Relaxed structures: Fm-3m Au(111) on I-42d ZnCN2(110)

14 cells of Au(111) on 3 of ZnCN2(110), with [11-2] along [1-13]; the film is strained by +1.9% and −3.8% in the plane and +1.3% along its normal. The learned potential PET-MAD placed the film on the substrate, for up to three pairs of terminations. DFT then relaxed up to 6 Å on each side of the interface, with the rest of the substrate held and the rest of the film rigid, and the same atoms of each slab alone.

The strained slab of Fm-3m Au(111) alone (Au70), relaxed in r2SCAN+rVV10:
70
Lattice="8.1738 6.1467 0 -8.1738 6.1467 0 0 0 23.04" pbc="T T F"
Au -2.636 2.719 6.718
Au 0.286 3.156 6.719
Au 3.204 3.593 6.717
Au -4.388 4.914 6.717
Au -1.467 5.352 6.718
Au 1.453 5.791 6.717
Au 4.37 6.231 6.717
Au 7.29 6.67 6.717
Au -6.139 7.107 6.71
Au -3.219 7.546 6.717
Au -0.3 7.986 6.717
Au 2.618 8.427 6.717
Au -2.052 10.182 6.716
Au 0.866 10.621 6.716
Au 0.46 1.531 9.144
Au -4.213 3.289 9.144
Au -1.293 3.727 9.145
Au 1.628 4.166 9.145
Au 4.545 4.604 9.144
Au -5.966 5.483 9.143
Au -3.046 5.922 9.145
Au -0.125 6.361 9.145
Au 2.794 6.801 9.145
Au 5.713 7.24 9.145
Au -4.799 8.115 9.144
Au -1.878 8.556 9.145
Au 1.041 8.996 9.145
Au -0.71 11.191 9.144
Au -1.141 2.104 11.523
Au 1.779 2.543 11.523
Au -2.892 4.299 11.523
Au 0.027 4.738 11.523
Au 2.946 5.177 11.523
Au 5.865 5.616 11.523
Au -7.563 6.055 11.523
Au -4.644 6.494 11.523
Au -1.724 6.933 11.523
Au 1.195 7.372 11.523
Au 4.114 7.811 11.523
Au -3.476 9.128 11.523
Au -0.557 9.567 11.523
Au 2.362 10.006 11.523
Au -2.701 2.685 13.928
Au 0.218 3.124 13.928
Au 3.137 3.563 13.928
Au -4.453 4.88 13.928
Au -1.534 5.319 13.928
Au 1.385 5.758 13.928
Au 4.305 6.198 13.928
Au 7.224 6.637 13.928
Au -6.205 7.076 13.928
Au -3.285 7.515 13.928
Au -0.366 7.954 13.928
Au 2.553 8.393 13.928
Au -2.118 10.149 13.928
Au 0.802 10.588 13.928
Au 0.408 1.501 16.395
Au -4.262 3.257 16.395
Au -1.343 3.696 16.395
Au 1.576 4.136 16.395
Au 4.495 4.575 16.395
Au -6.014 5.453 16.395
Au -3.095 5.892 16.395
Au -0.176 6.331 16.395
Au 2.744 6.77 16.395
Au 5.663 7.209 16.395
Au -4.846 8.087 16.395
Au -1.927 8.526 16.395
Au 0.992 8.965 16.395
Au -0.759 11.16 16.395
